Relaxed structures: Fm-3m ScN(100) on Fd-3m C(100)

5 cells of ScN(100) on 8 of C(100), with [031] along [001]; the film is strained by +0.0% and +0.0% in the plane and +0.3% along its normal. The learned potential PET-MAD placed the film on the substrate, for up to three pairs of terminations. DFT then relaxed up to 6 Å on each side of the interface, with the rest of the substrate held and the rest of the film rigid, and the same atoms of each slab alone.

The strained slab of Fm-3m ScN(100) alone (50 N and 50 Sc atoms), relaxed in r2SCAN+rVV10:
100
Lattice="5.0329 5.0329 0 -5.0329 5.0329 0 0 0 33.6" pbc="T T F"
N 0.492 1.048 6.723
Sc -0.515 3.061 6.73
Sc -3.535 4.067 6.73
N 1.498 4.068 6.723
N -1.521 5.074 6.723
Sc 3.512 5.074 6.73
Sc 0.492 6.08 6.73
Sc -2.528 7.087 6.73
N 2.505 7.088 6.723
N -0.515 8.094 6.723
Sc 0.492 1.048 8.912
N -0.515 3.061 8.905
N -3.534 4.068 8.905
Sc 1.499 4.067 8.912
Sc -1.521 5.074 8.912
N 3.512 5.074 8.905
N 0.492 6.081 8.905
N -2.528 7.087 8.905
Sc 2.505 7.087 8.912
Sc -0.515 8.094 8.912
N 0.492 1.048 11.156
Sc -0.515 3.061 11.157
Sc -3.534 4.067 11.157
N 1.498 4.068 11.156
N -1.521 5.074 11.156
Sc 3.512 5.074 11.157
Sc 0.492 6.081 11.157
Sc -2.528 7.087 11.157
N 2.505 7.087 11.156
N -0.515 8.094 11.156
Sc 0.492 1.048 13.393
N -0.515 3.061 13.393
N -3.534 4.068 13.393
Sc 1.498 4.068 13.393
Sc -1.521 5.074 13.393
N 3.512 5.074 13.393
N 0.492 6.081 13.393
N -2.528 7.087 13.393
Sc 2.505 7.087 13.393
Sc -0.515 8.094 13.393
N 0.492 1.048 15.651
Sc -0.515 3.061 15.651
Sc -3.534 4.068 15.651
N 1.498 4.068 15.651
N -1.521 5.074 15.651
Sc 3.512 5.074 15.651
Sc 0.492 6.081 15.651
Sc -2.528 7.087 15.651
N 2.505 7.087 15.651
N -0.515 8.094 15.651
Sc 0.492 1.048 17.91
N -0.515 3.061 17.91
N -3.534 4.068 17.91
Sc 1.498 4.068 17.91
Sc -1.521 5.074 17.91
N 3.512 5.074 17.91
N 0.492 6.081 17.91
N -2.528 7.087 17.91
Sc 2.505 7.087 17.91
Sc -0.515 8.094 17.91
N 0.492 1.048 20.168
Sc -0.515 3.061 20.168
Sc -3.534 4.068 20.168
N 1.498 4.068 20.168
N -1.521 5.074 20.168
Sc 3.512 5.074 20.168
Sc 0.492 6.081 20.168
Sc -2.528 7.087 20.168
N 2.505 7.087 20.168
N -0.515 8.094 20.168
Sc 0.492 1.048 22.426
N -0.515 3.061 22.426
N -3.534 4.068 22.426
Sc 1.498 4.068 22.426
Sc -1.521 5.074 22.426
N 3.512 5.074 22.426
N 0.492 6.081 22.426
N -2.528 7.087 22.426
Sc 2.505 7.087 22.426
Sc -0.515 8.094 22.426
Sc -0.512 3.063 24.645
Sc -3.532 4.069 24.645
Sc 3.515 5.076 24.645
Sc 0.495 6.082 24.645
Sc -2.525 7.089 24.645
N 0.49 1.048 24.661
N 1.496 4.067 24.661
N -1.523 5.074 24.661
N 2.503 7.087 24.661
N -0.517 8.094 24.661
Sc 0.492 1.048 26.819
N -0.515 3.061 26.846
N -3.534 4.067 26.846
Sc 1.498 4.068 26.819
Sc -1.521 5.074 26.819
N 3.512 5.074 26.846
N 0.492 6.081 26.846
N -2.528 7.087 26.846
Sc 2.505 7.087 26.819
Sc -0.515 8.094 26.819
